Relaxed structures: amorphous Al40.5Y30Si29.5 oxide

A learned potential made each cell by melting and quenching, and set its density. DFT then relaxed only the atoms.

A cell of the glass (Al13O51Si9Y9), relaxed in r2SCAN:
82
Lattice="10.1989 0 0 0 10.1989 0 0 0 10.1989" pbc="T T T"
Al 0.231 1.057 0.361
O 9.871 2.683 0.544
Y 2.4 9.099 0.547
O 0.474 5.114 0.65
Si 5.205 4.921 0.827
O 4.285 0.147 1.092
Al 0.25 6.803 1.159
Al 2.141 4.229 1.283
O 3.734 5.511 1.266
O 7.422 1.048 1.384
O 5.185 3.393 1.405
O 7.154 8.568 1.362
O 6.474 5.648 1.512
O 0.736 0.084 1.703
Y 7.515 3.158 1.834
O 1.577 7.55 2.057
O 4.069 8.058 2.146
O 2.601 2.68 2.207
Al 7.369 7.02 2.17
O 9.157 6.858 2.325
Al 7.24 9.917 2.486
Al 3.053 6.625 2.615
Si 4.318 9.606 2.57
O 1.886 5.135 2.852
O 2.89 10.036 3.245
O 8.946 3.923 3.275
O 5.676 10.006 3.378
Al 2.243 1.473 3.48
Y 0.28 9.227 3.517
Y 4.261 3.722 3.771
O 6.738 7.141 3.772
O 8.383 9.758 3.79
O 6.389 3.374 3.868
O 3.858 6.162 4.14
Y 0.117 5.415 4.152
O 0.676 1.248 4.316
O 3.416 1.991 4.719
Al 7.896 3.668 4.702
O 0.834 7.59 5.01
Si 6.987 6.607 5.237
O 8.051 5.369 5.276
O 8.627 2.221 5.451
O 0.658 3.704 5.472
Y 6.951 10.118 5.513
Si 0.068 2.169 5.572
Si 3.98 6.107 5.756
O 5.588 6.203 6.025
Al 3.936 0.97 6.119
O 7.459 7.907 6.139
O 3.403 4.68 6.183
O 4.913 9.626 6.248
O 2.393 9.955 6.162
O 5.61 1.823 6.268
Al 1.706 8.352 6.312
O 3.265 7.352 6.614
O 0.667 1.641 7.002
Y 1.95 3.569 7.514
O 7.459 0.566 7.561
Al 4.307 8.633 7.552
O 0.582 8.998 7.636
O 3.234 1.697 7.66
Si 6.447 1.843 7.653
Al 1.877 0.417 7.808
O 7.125 3.308 7.793
Al 7.124 7.476 7.825
O 7.506 5.847 8.005
O 0.073 4.193 8.39
O 5.722 8.239 8.5
O 3.074 9.215 8.627
Si 7.064 4.572 8.777
O 8.345 8.235 8.752
Si 9.806 8.824 8.932
O 5.724 1.527 9.079
O 5.564 4.756 9.435
O 9.361 0.041 9.612
O 1.701 0.855 9.608
Y 7.008 9.933 9.712
O 2.549 3.695 9.82
Si 9.811 4.06 9.878
Y 3.808 1.953 10.05
O 8.149 4.313 10.025
O 0.438 7.897 9.984

A cell of the glass (Al12O51Si9Y10), relaxed in r2SCAN:
82
Lattice="10.2352 0 0 0 10.2352 0 0 0 10.2352" pbc="T T T"
O 3.961 2.879 0.163
O 6.516 7.838 0.226
Y 4.235 8.554 0.215
Al 7.792 3.588 0.294
O 0.709 0.794 0.472
O 2.013 8.147 0.546
O 1.818 4.26 0.797
O 3.237 0.146 0.942
Si 0.569 7.435 0.894
Si 6.679 6.429 0.986
Al 1.629 9.738 1.376
Al 3.936 1.631 1.528
O 5.118 6.06 1.484
O 10.082 8.699 1.614
Y 10.193 2.533 1.76
O 7.947 3.025 1.943
O 5.548 1.284 2.089
O 0.899 6.342 2.057
Si 1.774 5.007 2.254
O 7.624 6.352 2.276
O 2.758 2.257 2.683
Al 6.528 2.495 2.834
O 3.177 5.328 2.963
Si 4.806 5.399 2.975
O 1.639 9.698 3.133
O 5.489 3.932 3.19
O 0.78 4.107 3.179
O 4.411 8.902 3.171
O 9.664 1.236 3.457
Y 9.825 9.049 3.807
Al 7.169 6.786 3.911
O 5.476 6.318 4.132
O 7.668 8.45 4.107
Al 3.083 9.551 4.06
Y 5.955 9.912 4.217
O 6.699 1.814 4.443
Al 2.799 2.205 4.428
O 3.877 0.788 4.847
Si 10.005 1.602 5.017
Y 0.002 5.031 5.007
O 8.025 5.661 5.049
O 0.607 7.223 4.959
O 1.355 1.701 5.242
O 3.435 3.534 5.391
Y 5.642 3.293 5.641
O 2.432 9.013 5.64
O 9.49 0.18 5.713
O 9.379 2.959 5.676
O 3.048 6.547 6.076
Si 1.776 7.594 6.06
O 5.196 8.787 6.265
O 1.223 4.547 6.698
Al 2.996 4.76 6.677
Si 7.708 5.623 6.679
O 4.804 5.12 6.835
Al 4.769 6.994 6.769
O 6.689 6.8 6.999
Y 3.77 0.084 7.088
O 7.23 4.162 7.178
Al 8.996 0.008 7.384
O 9.184 5.801 7.367
O 5.045 2.168 7.467
O 1.189 7.621 7.53
O 7.357 0.466 7.692
Y 9.896 3.5 7.885
O 8.88 8.602 7.968
O 9.995 1.177 8.23
Al 9.923 7.229 8.225
Y 6.627 8.59 8.301
O 2.163 0.04 8.504
O 4.566 7.481 8.5
Al 6.135 1.329 8.586
O 3.145 4.579 8.624
Y 5.398 4.295 8.782
O 1.602 2.605 9.037
O 5.176 10.146 9.041
Si 1.11 1.018 9.132
O 6.701 2.627 9.58
Si 2.654 3.598 9.793
O 10.052 6.782 9.888
O 9.431 3.456 10.032
O 7.011 5.175 10.202

A cell of the glass (Al13O51Si9Y9), relaxed in r2SCAN:
82
Lattice="10.1989 0 0 0 10.1989 0 0 0 10.1989" pbc="T T T"
Y 1.846 4.918 0.005
O 4.908 0.784 0.094
Y 7.073 4.9 0.174
O 2.201 0.361 0.291
Al 4.388 2.618 0.275
Si 3.681 9.92 0.568
Al 9.463 7.197 0.972
Al 8.465 1.764 1.119
O 10.112 1.153 1.182
O 5.238 3.903 1.187
O 1.029 3.352 1.278
O 0.159 5.755 1.282
O 7.841 6.709 1.324
Al 1.671 1.739 1.447
O 8.353 3.496 1.438
O 9.959 8.767 1.441
O 3.486 2.059 1.738
O 5.362 6.303 1.714
O 2.961 5.233 1.928
Al 9.879 4.216 1.973
Si 4.539 4.997 2.206
O 3.716 9.47 2.207
O 7.851 0.906 2.526
Al 6.63 7.156 2.489
Al 3.597 0.933 3.139
O 1.805 1.027 3.099
O 6.587 8.877 3.056
Y 10.149 10.123 3.147
Si 6.713 0.285 3.437
O 5.357 1.154 3.626
O 1.567 8.366 3.612
O 10.12 4.301 3.706
Si 3.182 8.585 3.656
O 4.575 4.649 3.799
O 6.936 6.628 4.123
O 3.836 7.214 4.129
Y 2.329 5.171 4.184
O 9.179 8.399 4.474
O 9.651 1.694 4.57
O 3.61 9.857 4.579
Al 7.464 8.233 4.738
Si 10.18 3.193 4.909
O 7.225 0.029 4.997
Al 0.567 8.047 5.097
O 1.57 3.269 5.265
Y 5.292 5.93 5.551
O 1.249 6.597 5.71
O 0.833 9.63 5.84
Y 5.052 0.59 6.008
O 9.253 3.529 6.218
O 6.438 8.041 6.155
O 3.262 5.073 6.314
Y 8.877 0.948 6.5
O 4.704 2.631 6.671
O 3.018 0.746 6.934
Si 1.608 0.009 7.131
O 6.307 4.658 7.092
Al 1.913 5.848 7.143
O 9.039 6.46 7.099
O 6.992 1.829 7.285
Y 2.555 2.949 7.272
Si 6.01 3.159 7.494
Al 9.342 4.736 7.532
O 4.483 7.635 7.535
Si 5.967 8.253 7.688
O 8.835 9.185 7.666
O 0.592 1.13 7.778
O 0.927 4.566 7.876
O 5.848 9.847 8
Si 8.649 7.63 8.124
O 1.782 9.009 8.21
O 7.043 7.471 8.626
Al 3.156 7.984 8.632
O 2.382 6.473 8.706
O 8.476 4.421 8.969
Al 6.387 1.002 9.074
O 5.809 2.808 9.137
O 3.119 3.265 9.417
O 9.58 7.558 9.445
Y 10.191 9.83 9.713
O 7.925 0.914 9.879
O 3.94 8.547 10.029

A cell of the glass (Al13O51Si9Y9), relaxed in r2SCAN:
82
Lattice="10.1989 0 0 0 10.1989 0 0 0 10.1989" pbc="T T T"
Si 0.37 8.028 0.022
Al 3.065 3.273 0.176
O 9.019 3.143 0.347
O 3.333 9.793 0.286
Al 6.64 0.592 0.694
O 9.442 7.051 0.72
O 1.689 4.293 0.904
O 0.693 9.381 0.915
O 6.937 5.354 1.247
Y 0.126 1.507 1.368
Y 6.113 7.477 1.47
O 5.32 0.902 1.719
Al 2.402 9.364 1.725
O 8.093 0.811 1.757
O 3.645 3.173 1.843
O 3.446 5.837 2.547
O 4.204 8.449 2.541
O 2.36 0.747 2.626
Al 4.023 1.629 2.594
Al 2.389 4.426 2.64
O 7.835 8.555 2.688
O 1.815 8.013 2.879
Al 6.821 4.963 2.97
Y 9.792 7.34 3.056
Si 8.213 10.069 3.118
Si 3.246 7.261 3.213
O 10.17 2.828 3.309
O 8.563 5.144 3.34
O 0.859 5.335 3.313
O 9.813 10.148 3.447
O 6.236 6.556 3.52
Si 9.875 4.342 3.866
O 2.474 3.466 4.213
O 4.636 1.491 4.25
O 6.247 3.943 4.307
O 7.247 0.267 4.402
Y 4.946 9.456 4.561
Y 1.05 1.133 4.666
O 3.669 7.317 4.775
Al 5.308 2.789 5.218
O 9.194 7.273 5.166
O 2.857 9.937 5.413
O 9.692 4.486 5.528
Y 7.154 6.546 5.457
O 9.195 1.689 5.816
Si 2.534 3.76 5.816
Al 7.669 0.878 6.025
O 6.009 8.36 6.092
O 2.147 5.307 6.218
O 4.036 3.395 6.308
Al 3.281 6.639 6.319
O 1.366 2.768 6.446
O 6.252 1.921 6.607
Al 9.8 3.107 6.599
O 0.67 10.008 6.711
Si 2.205 9.474 6.808
Y 0.051 6.592 6.958
O 2.172 7.848 7.008
O 4.643 6.151 7.269
O 8 9.905 7.311
O 7.996 6.537 7.752
O 2.958 0.065 8
O 8.716 3.273 7.992
Al 9.619 9.946 7.958
Y 6.631 8.24 8.204
Al 5.733 2.493 8.282
O 5.9 4.206 8.619
Si 4.869 5.46 8.729
O 10.042 8.413 8.714
O 0.336 5.359 8.762
O 9.568 0.995 9.211
O 4.282 1.982 9.228
Si 8.585 2.281 9.264
O 3.416 4.834 9.35
Si 3.128 0.771 9.444
O 7 1.759 9.424
O 5.513 6.688 9.575
Y 8.406 5.278 9.738
Al 1.706 5.521 9.839
O 1.999 1.836 10.014
O 1.779 7.217 10.187
O 6.637 9.187 10.188

A cell of the glass (Al11O48Si9Y9), relaxed in r2SCAN:
77
Lattice="10.026 0 0 0 10.026 0 0 0 10.026" pbc="T T T"
Y 7.39 8.031 0.013
O 1.531 7.094 0.268
Y 7.603 2.722 0.423
O 3.763 10.022 0.895
O 2.849 5.221 1.236
Y 3.516 3.16 1.417
Si 8.597 5.654 1.421
Al 0.301 1.056 1.545
O 0.381 9.262 1.621
O 7.775 4.353 1.7
O 6.491 9.303 1.69
Al 1.54 6.217 1.834
O 7.977 7.033 2.05
O 5.533 3.277 2.128
O 0.032 5.355 2.065
O 1.838 1.771 2.177
Al 4.855 9.712 2.172
O 8.805 1.558 2.34
O 1.412 7.073 3.312
O 4.704 8.255 3.268
O 4.275 0.91 3.362
Al 0.661 8.685 3.498
Y 7.189 8.342 3.591
Al 2.332 1.004 3.73
Si 5.547 3.826 3.658
O 3.899 4.074 3.883
O 0.413 0.554 4.009
Si 8.942 1.339 3.974
O 6.316 5.176 4.131
O 2.355 9.256 4.098
O 1.396 4.101 4.42
Y 9.927 5.615 4.481
O 9.327 8.029 4.514
Si 3.728 8.47 4.544
O 7.857 0.259 4.614
O 5.893 2.671 4.767
O 8.879 2.703 4.801
Si 2.778 3.63 5.005
Al 4.827 1.245 5.151
O 2.999 1.99 5.159
O 3.5 7.16 5.484
O 4.526 9.496 5.567
Al 6.716 5.815 5.708
O 6.81 7.573 5.732
O 8.249 5.111 6.199
O 0.815 6.219 6.403
Y 7.605 2.811 6.516
O 2.984 4.288 6.516
Al 2.533 6.12 6.589
Y 8.596 9.007 6.611
O 5.756 1.412 6.835
O 5.495 5.521 6.943
O 9.008 0.995 7.319
Y 4.958 7.842 7.266
O 1.343 2.243 7.672
O 6.698 9.178 7.974
Y 9.611 5.373 8.082
O 3.134 6.828 8.078
Si 5.82 0.539 8.204
Al 2.59 3.383 8.206
Si 9.948 1.91 8.317
O 9.017 3.273 8.324
O 4.304 9.894 8.38
Si 5.549 5.132 8.563
O 6.646 4.005 8.771
O 1.538 4.678 8.836
O 9.327 8.41 8.804
O 4.063 4.558 9.049
O 5.818 6.659 9.168
O 1.789 9.779 9.2
O 3.233 2.092 9.411
Si 3.2 0.431 9.491
O 6.338 1.268 9.493
Al 2.704 5.847 9.527
O 9.807 1.537 9.929
O 8.634 6.074 9.878
Al 0.71 8.613 9.912

A cell of the glass (Al13O51Si9Y9), relaxed in r2SCAN:
82
Lattice="10.1989 0 0 0 10.1989 0 0 0 10.1989" pbc="T T T"
O 0.591 5.469 0.044
O 5.352 2.166 0.119
O 6.833 7.105 0.34
O 4.499 4.816 0.434
Al 9.916 3.892 0.454
Al 2.021 1.147 0.649
O 8.293 4.581 0.62
Y 8.95 6.727 0.652
Al 4.436 3.244 1.086
O 4.495 7.635 1.082
O 2.738 2.697 1.368
Al 2.962 8.524 1.572
O 8.883 9.905 1.624
O 2.086 10.066 1.82
O 0.35 2.97 1.868
O 6.59 8.906 2.427
O 1.844 7.487 2.481
Si 5.354 7.861 2.526
Si 1.757 3.249 2.618
O 5.123 3.265 2.625
Si 7.69 10.023 2.755
O 6.994 1.271 2.953
O 1.854 4.803 3.017
O 9.339 6.571 2.986
Y 0.462 8.982 3.08
O 4.053 8.607 3.197
O 5.695 6.548 3.384
Si 5.967 2.368 3.593
Al 0.368 5.517 3.772
O 2.298 2.364 3.888
O 8.594 9.603 4.052
O 9.557 4.128 4.344
Y 3.189 6.893 4.394
Y 7.517 5.628 4.511
O 4.869 1.559 4.559
O 6.737 3.416 4.563
Si 3.377 2.051 5.063
O 1.182 6.375 5.071
O 1.175 8.905 5.195
O 9.704 1.489 5.537
Al 8.75 0.016 5.707
Si 9.63 3.122 5.653
O 3.812 3.292 6.012
O 2.706 0.988 6.067
O 9.056 6.372 6.06
O 6.515 6.779 6.146
Al 0.227 7.551 6.085
O 4.031 5.844 6.226
O 3.793 8.376 6.201
Al 2.456 9.48 6.306
O 7.257 0.579 6.353
O 0.789 3.482 6.468
Y 6.422 2.62 6.584
O 8.404 3.596 6.653
O 9.062 8.741 6.657
Al 4.993 7.272 6.961
Si 3.939 4.499 7.121
Al 7.883 7.331 7.175
O 5.411 4.189 7.789
O 0.981 7.197 7.771
O 1.543 9.675 7.842
O 5.392 1.061 7.948
Y 10.105 5.06 7.852
Al 6.838 10.16 7.946
Y 1.312 1.896 7.975
O 6.495 8.436 8.017
O 2.722 4.481 8.185
O 8.272 6.206 8.532
O 4.681 6.837 8.685
Si 1.14 8.443 8.851
O 7.993 0.464 9.102
O 0.003 3.236 9.06
Si 4.724 0.993 9.426
O 3.092 1.251 9.406
Y 6.483 5.112 9.609
Al 5.563 8.038 9.719
O 9.938 8.573 9.703
Y 2.857 5.926 9.874
O 0.559 0.923 9.964
O 2.298 8.144 9.962
O 5.057 9.716 9.954
Al 9.28 0.014 10.097
